Relaxed structures: amorphous Ta76Sc24 oxide

A learned potential made each cell by melting and quenching, and DFT then relaxed it at 0 K.

A cell of the glass, with its volume free (O68Sc7Ta23), relaxed in r2SCAN+rVV10:
98
Lattice="10.7802 0 0 0 10.7802 0 0 0 10.7802" pbc="T T T"
O 4.565 3.3 0.104
O 9.436 8.742 0.079
Ta 4.987 5.264 0.222
O 1.945 7.21 0.266
Ta 7.836 7.535 0.312
O 5.168 0.249 0.37
O 9.203 3.062 0.438
O 5.848 7.069 0.532
Ta 5.313 9.175 0.573
Sc 1.611 1.005 0.728
O 1.78 3.016 0.974
O 6.629 4.567 1.065
O 2.288 9.804 1.188
Ta 8.916 10.435 1.2
O 3.499 5.572 1.316
O 7.198 9.175 1.307
Ta 7.521 2.907 1.489
O 8.392 6.383 1.545
O 10.481 0.675 1.567
O 0.658 4.921 1.607
O 7.756 0.966 1.762
Ta 1.78 6.403 2.013
O 0.051 7.385 2.072
O 4.321 8.776 2.08
O 5.902 2.544 2.602
O 2.139 1.14 2.678
Ta 2.027 3.403 2.875
O 9.195 9.692 3.033
O 8.316 3.553 3.112
Ta 2.978 9.871 3.145
Sc 7.795 5.571 3.241
O 4.466 0.293 3.278
O 2.091 7.766 3.431
O 0.897 9.834 3.432
Sc 0.249 0.935 3.537
O 2.247 5.232 3.579
O 0.495 2.947 3.693
O 6.11 6.518 3.676
Ta 10.661 8.254 3.691
O 8.903 7.171 3.875
O 3.53 2.929 3.977
Ta 5.094 1.871 4.128
O 6.734 9.226 4.354
O 4.109 8.623 4.607
O 9.46 1.087 4.755
O 7.001 1.327 4.811
Ta 8.191 10.334 4.76
O 2.497 10.54 4.986
Ta 5.71 7.641 5.064
O 0.256 7.042 5.166
Sc 8.67 2.96 5.268
O 8.337 5.214 5.281
Sc 2.582 6.652 5.302
O 9.426 9.003 5.452
O 5.657 3.128 5.774
Ta 9.078 6.894 5.769
O 4.79 0.581 5.9
O 4.694 6.225 5.989
O 10.318 3.59 6.107
O 7.289 7.549 6.417
Ta 3.45 9.701 6.358
O 2.024 5.17 6.486
O 2.475 8.152 6.578
O 7.506 10.516 6.612
Ta 6.243 1.493 6.847
O 5.196 8.823 6.946
O 8 2.178 7.245
Sc 5.331 4.658 7.309
O 1.724 2.518 7.367
Ta 0.768 4.198 7.35
O 9.971 6.034 7.368
O 10.661 0.221 7.845
O 7.229 4.641 7.926
Ta 6.797 9.231 7.892
O 2.685 10.482 7.907
O 8.732 8.783 8.084
O 5.139 2.612 8.16
O 6.003 0.282 8.441
Ta 1.505 1.091 8.536
O 9.781 3.637 8.704
Ta 8.792 5.338 8.684
O 0.757 8.31 8.918
Ta 10.126 9.564 9.019
O 1.282 4.557 9.245
O 4.787 5.384 9.179
Sc 8.656 2.038 9.252
O 7.721 6.719 9.398
O 6.594 8.925 9.713
O 3.047 1.307 9.838
Ta 4.991 1.783 9.922
O 0.468 2.053 9.894
O 3.977 8.805 9.932
O 8.989 0.204 10.032
O 0.955 10.432 10.064
Ta 2.147 8.834 10.24
O 6.914 2.25 10.321
O 9.819 5.505 10.326
Ta 0.186 3.947 10.664

A cell of the glass, with its volume free (O68Sc7Ta23), relaxed in r2SCAN+rVV10:
98
Lattice="10.6534 0 0 0 10.6534 0 0 0 10.6534" pbc="T T T"
O 8.863 0.871 0.031
O 0.636 0.296 0.132
Sc 4.771 0.967 0.141
O 6.959 7.209 0.138
O 4.661 8.086 0.078
O 9.976 8.639 0.195
Ta 2.638 4.148 0.518
Ta 6.058 5.557 0.499
O 1.199 5.714 0.503
O 7.533 4.477 0.572
O 3.046 10.497 0.682
O 4.052 2.875 0.819
Ta 8.387 2.759 0.88
Ta 10.511 6.963 1.194
O 6.676 1.73 1.489
O 1.248 3.165 1.507
Ta 3.806 8.825 1.523
Ta 9.895 10.328 1.456
O 5.127 10.183 1.885
O 9.789 1.654 2.045
O 9.001 6.25 1.952
O 8.166 10.038 2.141
O 5.615 4.949 2.22
O 3.05 4.722 2.493
O 10.626 8.573 2.474
O 2.366 7.821 2.636
O 8.453 3.709 2.678
Sc 4.691 3.319 2.751
O 4.871 7.759 2.785
Ta 6.62 0.266 2.925
O 2.785 1.775 2.855
Ta 0.863 2.111 2.968
O 0.492 5.954 2.97
O 0.497 0.095 3.093
Ta 9.397 5.061 3.513
Ta 2.375 6.03 3.633
O 5.172 1.416 3.717
O 0.017 3.506 3.932
Ta 1.367 9.133 3.895
O 2.952 10.079 3.865
O 7.704 1.28 4.177
O 6.342 9.438 4.204
O 8.117 6.097 4.431
Ta 3.468 1.404 4.649
Ta 5.414 7.831 4.643
O 4.055 6.102 4.692
O 3.972 3.302 4.788
O 1.596 1.921 5.02
O 1.789 4.849 5.002
O 1.541 7.368 4.993
O 9.857 4.987 5.615
O 0.966 9.461 5.749
O 9.991 1.917 5.847
O 4.193 8.63 5.771
Ta 8.284 1.132 5.947
O 6.51 6.99 5.912
Ta 0.514 3.521 6.027
O 8.863 10.074 6.059
Ta 3.532 4.732 6.203
O 3.915 0.571 6.31
Ta 8.224 6.154 6.417
Sc 0.061 0.08 6.985
O 2.25 3.574 6.956
O 9.919 7.235 6.972
Ta 1.316 7.652 6.96
O 6.952 1.862 7.074
O 5.009 4.148 7.102
O 2.91 6.377 7.101
O 7.68 4.599 7.183
Ta 4.399 9.734 7.39
O 6.204 9.942 7.714
O 10.483 3.594 7.813
O 2.58 8.815 7.94
O 9.249 0.957 8.059
O 7.768 7.194 8.159
Ta 6.367 3.374 8.316
O 4.914 7.896 8.348
O 0.26 9.1 8.324
O 1.302 0.807 8.386
O 1.075 6.623 8.588
Ta 9.461 7.907 8.923
O 3.765 10.606 9.047
Sc 7.473 0.672 9.055
O 5.416 1.988 9.175
O 8.226 9.31 9.208
Sc 3.223 7.038 9.317
Sc 10.444 1.828 9.417
Sc 0.225 4.846 9.393
O 5.902 4.863 9.382
Ta 6.401 8.461 9.443
O 7.77 2.723 9.519
O 1.84 3.608 9.609
Ta 1.977 10.077 9.658
O 9.613 6.367 10.072
O 6.184 10.166 10.243
O 9.934 3.437 10.606
O 3.885 5.598 10.638
O 2.146 8.321 10.556

A cell of the glass, with its volume free (O72Sc8Ta24), relaxed in r2SCAN+rVV10:
104
Lattice="11.0975 0 0 0 11.0975 0 0 0 11.0975" pbc="T T T"
O 3.432 0.67 0.258
Sc 9.02 8.762 0.332
O 0.798 0.928 0.368
O 7.712 5.065 0.414
O 9.066 2.914 0.482
O 5.331 4.288 0.575
Ta 6.27 6.36 0.639
O 10.774 7.619 0.82
O 2.08 8.509 0.916
Ta 6.901 3.257 1.007
O 7.242 7.843 1.02
O 5.586 10.502 1.229
Sc 3.349 4.531 1.28
Ta 9.604 4.564 1.363
O 4.377 6.6 1.377
O 1.701 5.787 1.49
O 7.231 1.302 1.621
Ta 2.14 1.024 1.73
O 9.669 10.05 1.812
O 2.843 2.635 2.043
Ta 1.097 7.397 2.064
O 10.907 3.63 2.379
O 8.075 3.832 2.58
O 6.273 5.774 2.646
O 9.454 5.98 2.686
O 3.035 10.669 2.697
O 5.818 3.02 2.751
Ta 4.846 10.111 2.877
O 0.654 0.939 3.062
O 5.584 8.402 3.14
Ta 4.566 6.79 3.269
O 3.545 5.047 3.359
O 2.865 7.791 3.444
Ta 10.248 10.713 3.379
O 0.61 9.299 3.463
Sc 7.371 1.315 3.637
O 9.461 1.476 3.654
O 0.513 6.687 3.909
O 8.199 10.402 3.941
O 5.602 0.234 4.034
Ta 6.442 4.313 4.012
Ta 10.922 2.69 4.099
O 1.671 3.198 4.33
Ta 9.93 6.202 4.542
Ta 2.071 9.165 4.754
O 7.338 2.869 4.938
O 10.038 4.138 4.948
O 5.407 6.008 4.9
O 9.279 7.922 4.929
O 4.081 9.422 4.907
O 7.908 5.494 5.043
O 4.822 3.568 5.133
Ta 3.022 4.234 5.062
O 2.044 10.898 5.333
O 10.161 10.495 5.369
Ta 8.308 9.458 5.638
O 0.094 1.765 5.877
O 6.819 8.241 5.875
O 2.552 5.788 5.978
Ta 5.093 10.462 6.187
O 6.892 10.808 6.22
O 1.61 8.25 6.3
O 10.794 6.104 6.442
O 4.364 1.005 6.532
Sc 8.467 3.801 6.455
Ta 6.66 6.387 6.508
Sc 2.002 1.223 6.666
O 2.823 3.137 6.718
O 8.714 1.885 6.886
O 6.54 4.44 7.001
Ta 9.949 0.524 7.063
Sc 5.062 2.956 7.125
Ta 1.301 6.535 7.295
O 5.104 6.898 7.44
O 8.976 9.956 7.362
O 8.218 6.541 7.58
O 0.64 0.103 7.743
O 4.468 9.544 7.755
O 9.223 4.257 8.34
O 1.557 4.917 8.269
O 2.837 1.28 8.681
O 4.311 3.567 8.76
O 0.029 7.163 8.793
O 2.559 7.369 8.85
Ta 4.363 7.854 8.933
Ta 2.432 3.377 9.005
Ta 9.536 6.13 9.009
O 9.753 0.925 9.08
O 0.659 2.423 9.252
O 5.546 0.311 9.491
O 1.934 10.085 9.613
Ta 0.383 0.244 9.726
Sc 9.849 2.972 9.711
Ta 3.717 10.97 9.729
O 5.46 6.769 10.038
O 8.633 7.262 10.053
O 10.638 9.736 10.248
Sc 1.061 8.35 10.32
O 4.272 9.177 10.273
O 6.876 2.241 10.461
O 10.213 5.02 10.614
O 8.016 10.331 10.611
O 2.488 3.885 10.733
Ta 6.716 0.379 11.035

A cell of the glass, with its volume free (O68Sc7Ta23), relaxed in r2SCAN+rVV10:
98
Lattice="10.9816 0 0 0 10.9816 0 0 0 10.9816" pbc="T T T"
O 4.173 4.137 0.226
O 1.619 9.897 0.203
O 6.954 5.482 0.316
Ta 4.732 0.408 0.373
Sc 2.204 3.13 0.378
O 1.782 7.172 0.422
O 9.966 5.843 0.48
O 4.891 6.955 0.511
O 6.327 1.256 0.836
O 3.064 1.267 0.996
O 9.999 9.715 1.215
Ta 5.455 5.186 1.331
O 8.939 3.394 1.406
O 1.301 4.649 1.725
Ta 7.549 2.345 2.005
Ta 10.222 4.788 1.969
Ta 2.257 10.309 2.004
O 4.235 10.322 2.011
O 8.777 0.819 2.131
O 6.081 3.532 2.118
Ta 2.003 6.448 2.099
O 0.733 0.444 2.169
O 3.763 5.803 2.32
O 1.896 8.539 2.638
O 8.775 5.555 2.882
Ta 10.093 10.741 2.921
O 6.177 6.043 3.001
O 0.162 6.497 2.967
O 4.929 8.391 3.734
O 10.465 3.563 3.752
O 7.672 2.401 3.917
O 10.55 9.117 4.022
O 2.693 10.788 3.979
Ta 7.648 6.271 4.21
O 2.353 6.478 4.171
O 8.115 8.049 4.234
Ta 4.541 10.084 4.23
Sc 4.554 6.489 4.273
O 8.649 10.671 4.391
O 6.074 0.186 4.475
O 0.091 0.883 4.456
Ta 0.679 7.505 4.628
O 4.036 4.546 4.737
Ta 7.548 1.167 5.335
Ta 10.898 2.621 5.27
O 1.68 3.297 5.406
O 8.745 5.254 5.478
O 1.83 8.662 5.542
O 6.253 6.248 5.571
Ta 2.605 4.946 5.749
Ta 8.969 9.183 5.652
O 0.698 5.825 5.766
Sc 1.454 10.672 5.753
O 10.12 7.541 5.965
O 4.194 9.669 5.979
O 9.268 1.788 6.111
O 3.676 6.803 6.259
O 6.406 2.01 6.537
O 10.548 10.006 6.521
O 7.71 8.368 6.839
O 8.181 10.747 6.842
Ta 9.914 5.728 6.857
O 0.691 1.299 7.007
O 10.434 3.853 7.05
O 3.671 1.324 7.084
Ta 3.228 8.415 7.266
O 3.213 4.434 7.443
Sc 6.448 6.789 7.468
O 2.271 10.071 7.619
O 1.567 7.351 7.724
Ta 9.97 0.501 7.77
O 5.184 8.437 7.944
Ta 5.263 1.528 8.015
O 8.402 6.129 7.982
Sc 2.267 0.974 8.52
Sc 7.369 9.575 8.484
O 6.416 0.241 8.688
O 9.441 1.992 8.755
O 10.854 5.588 8.784
O 5.403 3.164 8.907
O 5.08 5.95 8.929
Ta 10.258 3.651 9.215
Ta 3.95 4.403 9.187
O 9.216 10.171 9.194
O 0.404 0.253 9.272
O 3.175 7.973 9.325
O 2.615 2.788 9.462
Ta 1.349 6.839 9.499
O 4.102 0.742 9.601
O 7.019 7.785 9.576
O 8.657 4.215 9.751
O 2.306 5.262 9.841
O 10.794 8.074 9.842
Ta 5.045 7.919 9.969
Sc 8.413 6.16 10.155
Ta 10.787 9.804 10.481
O 0.237 3.211 10.745
O 5.247 9.644 10.712

A cell of the glass, with its volume free (O68Sc7Ta23), relaxed in r2SCAN+rVV10:
98
Lattice="11.0088 0 0 0 11.0088 0 0 0 11.0088" pbc="T T T"
Ta 0.243 1.115 0.055
O 0.136 6.875 0.277
Ta 7.787 0.469 0.517
O 8.698 2.298 0.452
Ta 4.911 4.689 0.492
O 3.877 6.468 0.691
Sc 7.526 8.235 0.953
O 6.389 10.067 0.97
Ta 2.703 10.379 0.987
O 9.353 4.98 1.151
O 9.624 0.145 1.285
O 0.089 2.545 1.346
O 6.706 6.204 1.32
O 1.86 8.731 1.306
O 1.02 0.212 1.695
Ta 0.227 7.878 2.004
O 4.024 0.017 2.119
O 6.833 1.045 2.117
O 9.315 8.124 2.072
Ta 9.661 3.375 2.25
O 5.055 4.537 2.38
O 7.67 3.58 2.62
Ta 5.72 10.23 2.805
O 6.996 8.73 2.918
Ta 6.958 5.383 2.967
Ta 10.441 0.111 3.167
O 0.586 6.624 3.226
O 4.421 8.747 3.238
O 0.249 9.371 3.231
O 9.184 1.735 3.358
O 10.649 4.112 3.586
O 8.331 6.368 3.733
O 5.092 2.31 3.787
Ta 6.889 2.062 3.909
O 3.056 5.961 3.949
O 9.081 10.162 4.085
O 5.701 6.371 4.206
Ta 8.526 8.301 4.178
O 6.371 0.107 4.319
Sc 4.341 4.068 4.351
Sc 1.126 5.125 4.429
O 0.643 0.873 4.451
Ta 4.201 7.351 4.487
O 6.599 4.128 4.603
O 2.366 3.427 4.707
O 7.203 8.428 5.429
O 3.333 0.889 5.628
Ta 1.619 1.971 5.649
O 9.782 7.768 5.619
O 7.313 2.165 5.838
O 4.417 8.834 5.901
O 4.795 3.983 6.345
O 0.525 5.567 6.271
O 0.189 2.848 6.39
O 3.643 6.555 6.354
Ta 6.917 4.148 6.549
O 8.695 4.619 6.65
O 1.479 8.134 6.569
Ta 10.886 7.189 6.982
Sc 6.353 9.188 6.974
O 5.685 0.077 7.306
Ta 3.212 8.219 7.348
Ta 3.834 0.587 7.415
O 6.371 5.857 7.389
O 8.393 10.565 7.514
O 2.147 1.712 7.606
Sc 7.365 1.276 7.654
Sc 10.252 3.971 7.724
Sc 4.266 5.254 7.739
O 3.023 10.029 7.995
O 6.632 3.193 8.206
O 7.763 8.235 8.195
O 8.965 2.382 8.338
O 5.091 8.028 8.298
O 10.591 8.602 8.369
O 2.687 4.245 8.466
O 10.387 6.039 8.527
O 4.223 1.703 8.94
Ta 9.214 9.689 8.921
O 2.822 7.205 8.957
Ta 6.89 6.784 9.091
Ta 2.644 2.696 9.423
O 7.837 5.179 9.55
O 10.348 0.051 9.721
O 5.124 5.723 9.662
O 0.787 2.491 9.824
Ta 8.008 3.2 9.838
O 7.209 1.184 9.861
O 9.863 4.004 9.854
Ta 4.177 7.627 10.292
O 8.53 7.284 10.367
Ta 9.789 5.856 10.468
O 6.093 7.883 10.51
O 2.145 0.639 10.617
O 8.278 9.763 10.596
O 3.809 9.421 10.734
O 6.34 3.638 10.946
O 3.489 3.551 10.996

A cell of the glass, with its volume free (O72Sc8Ta24), relaxed in r2SCAN+rVV10:
104
Lattice="11.058 0 0 0 11.058 0 0 0 11.058" pbc="T T T"
Ta 5.867 10.418 0.014
O 10.521 1.861 0.067
O 5.23 6.449 0.311
Ta 0.121 3.604 0.398
Ta 6.341 4.868 0.38
Ta 8.508 2.046 0.604
O 3.052 8.088 0.556
O 4.834 3.698 0.726
O 6.826 8.845 0.721
O 7.179 0.585 0.989
O 0.77 10.231 0.958
O 7.204 3.268 1.185
O 0.165 5.59 1.18
O 7.806 5.941 1.162
O 4.568 10.659 1.205
Ta 8.389 7.997 1.264
O 9.369 9.544 1.372
O 9.532 3.635 1.463
O 3.017 5.261 1.451
Sc 2.6 0.129 1.571
Ta 4.004 7.013 1.693
O 1.089 3.434 2.087
O 9.221 1.021 2.253
Ta 10.608 10.749 2.306
O 3.257 1.961 2.439
Ta 4.088 3.658 2.456
Ta 1.411 5.443 2.6
O 0.942 1.014 2.733
Sc 9.139 5.235 2.681
O 5.164 5.548 2.794
O 4.715 8.253 2.926
O 2.319 9.751 2.977
O 2.335 7.064 3.117
O 8.715 7.43 3.072
Sc 7.374 0.736 3.231
O 5.491 3.254 3.628
O 7.469 9.887 3.553
O 2.642 4.233 3.759
O 10.966 5.294 3.841
O 10.548 9.749 3.817
Ta 1.755 2.27 3.979
O 7.867 4.484 3.963
Ta 3.286 8.809 4.18
Ta 6.153 5.058 4.369
O 8.583 1.708 4.649
O 6.775 6.8 4.731
Ta 7.671 8.495 4.778
O 4.23 10.349 4.804
O 6.244 0.942 5
O 3.394 1.951 4.974
O 1.043 0.919 5.21
O 3.964 7.187 5.279
O 0.798 3.333 5.358
Sc 0.021 9.114 5.566
O 0.156 7.095 5.662
O 2.033 9.069 5.701
Ta 0.288 5.301 5.837
Ta 4.471 0.755 5.976
O 5.193 4.811 6.028
O 9.042 8.82 6.009
O 6.41 9.059 6.033
Ta 7.62 1.693 6.189
O 9.536 4.777 6.231
O 2.22 5.537 6.699
Ta 4.149 6.244 6.829
Ta 0.762 1.697 6.943
O 10.883 10.592 7.03
O 8.224 0.3 7.187
O 2.823 0.854 7.213
O 5.735 1.815 7.157
O 10.133 2.493 7.395
O 7.589 3.281 7.445
O 4.688 10.392 7.372
Sc 2.631 9.835 7.453
O 5.824 6.925 7.617
O 1.865 3.181 7.716
O 3.688 8.096 7.751
O 0.093 5.203 7.884
Ta 5.765 8.798 7.88
Ta 9.255 4.133 8.04
Ta 9.282 9.877 8.019
O 10.319 8.185 8.298
O 8.731 5.941 8.498
O 7.526 9.154 8.53
Ta 1.927 4.871 8.68
O 0.895 1.127 8.757
O 3.581 5.76 8.813
Ta 6.149 2.52 8.95
O 4.404 3.046 9.09
O 1.836 9.341 9.189
Sc 2.739 1.916 9.273
Ta 10.274 6.662 9.35
O 1.209 6.487 9.641
O 9.749 10.543 9.629
O 6.625 4.373 9.697
Sc 2.967 7.778 9.68
O 5.084 9.191 9.746
O 5.794 0.844 9.785
O 8.047 2.237 9.842
O 10.137 4.408 9.905
Sc 0.707 10.754 10.105
O 1.745 3.691 10.247
O 2.459 0.714 10.745
O 9.533 7.397 10.878
